Relaxed structures: Fm-3m K2Pt(110) on R-3c Al2O3(01-12)

2 cells of K2Pt(110) on 3 of Al2O3(01-12), with [1-10] along [01-1-1]; the film is strained by −3.5% and −5.0% in the plane and +4.1% along its normal. The learned potential PET-MAD placed the film on the substrate, for up to three pairs of terminations. DFT then relaxed up to 6 Å on each side of the interface, with the rest of the substrate held and the rest of the film rigid, and the same atoms of each slab alone.

The interface (60 Al, 36 K, 90 O and 18 Pt atoms), relaxed in r2SCAN+rVV10:
204
Lattice="0 5.1145 0 -14.2472 0 0 0 0 53.76" pbc="T T F"
O -11.106 1.017 6.724
O -6.357 1.017 6.724
O -1.608 1.017 6.724
O -10.264 3.575 6.726
O -5.515 3.575 6.726
O -0.766 3.575 6.726
Al -9.633 0.123 7.133
Al -4.884 0.123 7.133
Al -0.135 0.123 7.133
Al -11.737 2.68 7.133
Al -6.988 2.68 7.133
Al -2.239 2.68 7.133
O -13.317 1.597 7.639
O -8.568 1.597 7.639
O -3.819 1.597 7.639
O -12.803 4.154 7.639
O -8.053 4.154 7.639
O -3.304 4.154 7.639
Al -11.89 0.474 8.414
Al -7.141 0.474 8.414
Al -2.392 0.474 8.414
Al -14.229 3.032 8.415
Al -9.48 3.032 8.415
Al -4.731 3.032 8.415
O -11.137 2.291 8.863
O -6.388 2.291 8.863
O -1.639 2.291 8.863
O -10.233 4.849 8.864
O -5.484 4.849 8.864
O -0.735 4.849 8.864
O -12.609 0.562 10.14
O -7.86 0.562 10.14
O -3.111 0.562 10.14
O -13.511 3.118 10.14
O -8.762 3.118 10.14
O -4.013 3.118 10.14
Al -11.872 2.348 10.526
Al -7.122 2.348 10.526
Al -2.373 2.348 10.526
Al -9.499 4.905 10.527
Al -4.75 4.905 10.527
Al -0.001 4.905 10.527
O -10.418 1.233 11.234
O -5.669 1.233 11.234
O -0.92 1.233 11.234
O -10.953 3.791 11.234
O -6.203 3.791 11.234
O -1.454 3.791 11.234
Al -11.873 0.119 11.942
Al -7.124 0.119 11.942
Al -2.374 0.119 11.942
Al -9.498 2.676 11.942
Al -4.749 2.676 11.942
Al 0 2.676 11.942
O -12.6 1.909 12.297
O -7.851 1.909 12.297
O -3.102 1.909 12.297
O -13.52 4.466 12.297
O -8.771 4.466 12.297
O -4.022 4.466 12.297
O -11.145 0.206 13.642
O -6.396 0.206 13.642
O -1.647 0.206 13.642
O -10.225 2.763 13.642
O -5.476 2.763 13.642
O -0.727 2.763 13.642
Al -11.873 1.996 13.998
Al -7.124 1.996 13.998
Al -2.374 1.996 13.998
Al -9.498 4.553 13.998
Al -4.749 4.553 13.998
Al 0 4.553 13.998
O -13.327 0.881 14.706
O -8.578 0.881 14.706
O -3.829 0.881 14.706
O -12.793 3.438 14.706
O -8.044 3.438 14.706
O -3.295 3.438 14.706
Al -9.498 2.323 15.413
Al -4.749 2.323 15.413
Al 0 2.323 15.413
Al -11.873 4.881 15.413
Al -7.124 4.881 15.413
Al -2.374 4.881 15.413
O -11.145 1.556 15.769
O -6.396 1.556 15.769
O -1.647 1.556 15.769
O -10.225 4.114 15.769
O -5.476 4.114 15.769
O -0.727 4.114 15.769
O -13.52 2.411 17.114
O -8.771 2.411 17.114
O -4.022 2.411 17.114
O -12.6 4.968 17.114
O -7.851 4.968 17.114
O -3.102 4.968 17.114
Al -11.873 1.643 17.469
Al -7.124 1.643 17.469
Al -2.374 1.643 17.469
Al -9.498 4.201 17.469
Al -4.749 4.201 17.469
Al 0 4.201 17.469
O -10.419 0.522 18.162
O -5.665 0.533 18.163
O -0.923 0.529 18.167
O -10.951 3.081 18.158
O -6.201 3.084 18.165
O -1.458 3.087 18.173
Al -9.497 1.959 18.856
Al -4.738 1.969 18.906
Al -0.018 1.966 18.902
Al -11.887 4.515 18.857
Al -7.116 4.528 18.853
Al -2.376 4.539 18.885
O -12.618 1.183 19.26
O -7.852 1.202 19.26
O -3.099 1.204 19.294
O -13.517 3.749 19.26
O -8.765 3.754 19.251
O -4.004 3.757 19.285
O -10.261 2.014 20.516
O -11.155 4.562 20.53
O -6.365 4.594 20.505
O -1.621 4.602 20.545
O -5.452 2.045 20.586
O -0.729 2.04 20.595
Al -9.515 3.831 20.938
Al -11.927 1.237 20.973
Al -7.067 1.309 20.957
Al -2.375 1.33 21.044
Al -14.234 3.798 20.986
Al -4.722 3.795 21.023
O -8.592 0.135 21.696
O -12.794 2.699 21.695
O -8.069 2.704 21.697
O -13.302 0.121 21.78
O -3.816 0.157 21.819
O -3.305 2.744 21.83
Al -7.046 4.195 22.127
Al -9.618 1.615 22.184
Al -2.246 4.221 22.199
Al -11.782 4.13 22.256
Al -0.033 1.665 22.542
Al -4.879 1.623 22.626
O -11.053 0.687 22.673
O -6.46 0.731 22.673
O -10.242 3.281 22.674
O -5.603 3.349 22.707
O -0.792 3.344 22.721
O -1.585 0.738 22.762
Pt -12.727 2.042 24.676
K -10.513 4.57 25.018
K -0.09 4.584 24.955
K -3.12 4.184 25.071
K -6.534 4.277 25.121
Pt -4.697 1.616 25.162
K -6.887 1.798 27.736
K -14.091 1.855 27.689
K -10.692 1.865 27.69
Pt -8.754 4.385 27.669
K -3.349 1.795 27.928
Pt -1.615 4.378 27.876
Pt -12.33 1.825 30.505
Pt -5.206 1.825 30.505
K -14.157 4.381 30.503
K -10.505 4.383 30.503
K -7.034 4.381 30.503
K -3.381 4.383 30.503
K -14.067 1.826 33.262
K -10.595 1.824 33.262
K -6.943 1.826 33.262
K -3.472 1.824 33.262
Pt -8.768 4.383 33.263
Pt -1.645 4.383 33.263
Pt -12.33 1.825 36.022
Pt -5.206 1.825 36.022
K -14.157 4.381 36.02
K -10.505 4.383 36.02
K -7.034 4.381 36.02
K -3.381 4.383 36.02
K -14.067 1.826 38.779
K -10.595 1.824 38.779
K -6.943 1.826 38.779
K -3.472 1.824 38.779
Pt -8.768 4.383 38.78
Pt -1.645 4.383 38.78
Pt -12.33 1.825 41.539
Pt -5.206 1.825 41.539
K -14.157 4.381 41.537
K -10.505 4.383 41.537
K -7.034 4.381 41.537
K -3.381 4.383 41.537
K -14.059 1.829 44.261
K -10.599 1.827 44.265
K -6.935 1.829 44.261
K -3.475 1.827 44.265
Pt -8.77 4.386 44.345
Pt -1.647 4.386 44.345
Pt -12.335 1.828 46.922
Pt -5.211 1.828 46.922
K -14.091 4.388 47.06
K -10.563 4.389 47.059
K -6.967 4.388 47.06
K -3.44 4.389 47.059

The strained slab of Fm-3m K2Pt(110) alone (36 K and 18 Pt atoms), relaxed in r2SCAN+rVV10:
54
Lattice="0 5.1145 0 -14.2472 0 0 0 0 35.84" pbc="T T F"
K -6.973 4.319 6.888
K -3.432 4.317 6.888
K -14.088 4.427 6.899
K -10.561 4.423 6.883
Pt -5.202 1.76 7.017
Pt -12.338 1.863 7.029
Pt -8.765 4.367 9.607
Pt -1.643 4.366 9.603
K -14.053 1.817 9.694
K -10.588 1.818 9.687
K -6.93 1.803 9.683
K -3.479 1.8 9.677
Pt -12.326 1.808 12.41
Pt -5.202 1.808 12.41
K -14.153 4.364 12.408
K -10.501 4.366 12.408
K -7.029 4.364 12.408
K -3.377 4.366 12.408
K -14.062 1.808 15.166
K -10.591 1.806 15.166
K -6.939 1.808 15.166
K -3.467 1.806 15.166
Pt -8.764 4.365 15.168
Pt -1.64 4.365 15.168
Pt -12.326 1.808 17.927
Pt -5.202 1.808 17.927
K -14.153 4.364 17.925
K -10.501 4.366 17.925
K -7.029 4.364 17.925
K -3.377 4.366 17.925
K -14.062 1.808 20.683
K -10.591 1.806 20.683
K -6.939 1.808 20.683
K -3.467 1.806 20.683
Pt -8.764 4.365 20.685
Pt -1.64 4.365 20.685
Pt -12.326 1.808 23.444
Pt -5.202 1.808 23.444
K -14.153 4.364 23.442
K -10.501 4.366 23.442
K -7.029 4.364 23.442
K -3.377 4.366 23.442
K -14.054 1.811 26.166
K -10.595 1.81 26.17
K -6.931 1.811 26.166
K -3.471 1.81 26.17
Pt -8.766 4.368 26.25
Pt -1.642 4.368 26.25
Pt -12.331 1.81 28.827
Pt -5.207 1.81 28.827
K -14.087 4.37 28.965
K -10.559 4.371 28.964
K -6.963 4.37 28.965
K -3.435 4.371 28.964
